Relaxed crystal structures

Rb2FePd2Se4 (Fmmm), relaxed in r2SCAN+rVV10:
{"group": "Fmmm", "cell": {"a": 6.44, "b": 10.613, "c": 13.74}, "sites": [["Rb", "8i", 0, 0, 0.3476], ["Fe", "4a", 0, 0, 0], ["Pd", "8e", 0.25, 0.25, 0], ["Se", "16m", 0, 0.1626, 0.1185]]}

RbFeSe2 (C2/c), relaxed in r2SCAN+rVV10:
{"group": "C2/c", "cell": {"a": 7.389, "b": 11.988, "c": 5.688, "beta": 112.84}, "sites": [["Rb", "4e", 0, 0.3597, 0.25], ["Fe", "4e", 0, 0.9974, 0.25], ["Se", "8f", 0.1959, 0.1107, 0.1028]]}

Rb2Co3Se4 (Ibam), relaxed in r2SCAN+rVV10:
{"group": "Ibam", "cell": {"a": 5.737, "b": 11.499, "c": 13.686}, "sites": [["Rb", "8j", 0.2342, 0.1224, 0], ["Co", "4b", 0.5, 0, 0.25], ["Co", "8g", 0, 0.2374, 0.25], ["Se", "16k", 0.2292, 0.3706, 0.1509]]}

RbFeSe2 (I-4m2), relaxed in r2SCAN+rVV10:
{"group": "I-4m2", "cell": {"a": 3.923, "c": 13.882}, "sites": [["Rb", "2a", 0, 0, 0], ["Fe", "2c", 0, 0.5, 0.25], ["Se", "4e", 0, 0, 0.3469]]}

RbFeSe2 (I-4m2), relaxed in HSE06:
{"group": "I-4m2", "cell": {"a": 3.96, "c": 14.211}, "sites": [["Rb", "2a", 0, 0, 0], ["Fe", "2c", 0, 0.5, 0.25], ["Se", "4e", 0, 0, 0.3463]]}

RbFe2Se3 (Cmcm), relaxed in r2SCAN+rVV10:
{"group": "Cmcm", "cell": {"a": 9.412, "b": 11.613, "c": 5.69}, "sites": [["Rb", "4c", 0.5, 0.1649, 0.25], ["Fe", "8e", 0.357, 0.5, 0], ["Se", "4c", 0.5, 0.6246, 0.25], ["Se", "8g", 0.2211, 0.3843, 0.25]]}

RbFe2Se2S (Cmcm), relaxed in r2SCAN+rVV10:
{"group": "Cmcm", "cell": {"a": 9.423, "b": 11.408, "c": 5.575}, "sites": [["Rb", "4c", 0.5, 0.1661, 0.25], ["Fe", "8e", 0.36, 0.5, 0], ["S", "4c", 0.5, 0.6121, 0.25], ["Se", "8g", 0.2231, 0.3806, 0.25]]}

RbMnFeSe3 (Ama2), relaxed in r2SCAN+rVV10:
{"group": "Ama2", "cell": {"a": 5.72, "b": 11.719, "c": 9.62}, "sites": [["Rb", "4b", 0.25, 0.1654, 0.505], ["Fe", "4a", 0, 0, 0.8613], ["Mn", "4a", 0, 0, 0.1656], ["Se", "4b", 0.25, 0.6203, 0.5022], ["Se", "4b", 0.25, 0.3881, 0.2287], ["Se", "4b", 0.25, 0.3747, 0.7967]]}

Rb2Fe4Se3S3 (Pm), relaxed in r2SCAN+rVV10:
{"group": "Pm", "cell": {"a": 7.336, "b": 5.546, "c": 7.377, "beta": 101.06}, "sites": [["Rb", "1a", 0.334, 0, 0.666], ["Rb", "1b", 0.6596, 0.5, 0.3233], ["Fe", "2c", 0.1457, 0.2474, 0.135], ["Fe", "2c", 0.8616, 0.2497, 0.8543], ["S", "1a", 0.888, 0, 0.1072], ["S", "1b", 0.116, 0.5, 0.8821], ["S", "1a", 0.384, 0, 0.1516], ["Se", "1a", 0.8406, 0, 0.5963], ["Se", "1b", 0.6031, 0.5, 0.8366], ["Se", "1b", 0.1629, 0.5, 0.3916]]}

Rb2Fe4Se3S3 (Pm), relaxed in HSE06:
{"group": "Pm", "cell": {"a": 7.673, "b": 5.727, "c": 7.745, "beta": 103.46}, "sites": [["Rb", "1a", 0.334, 0, 0.666], ["Rb", "1b", 0.6645, 0.5, 0.3174], ["Fe", "2c", 0.1483, 0.2474, 0.1309], ["Fe", "2c", 0.8628, 0.2499, 0.8502], ["S", "1a", 0.8973, 0, 0.0955], ["S", "1b", 0.1108, 0.5, 0.8857], ["S", "1a", 0.3765, 0, 0.1442], ["Se", "1a", 0.8438, 0, 0.6031], ["Se", "1b", 0.6142, 0.5, 0.8343], ["Se", "1b", 0.1679, 0.5, 0.3773]]}
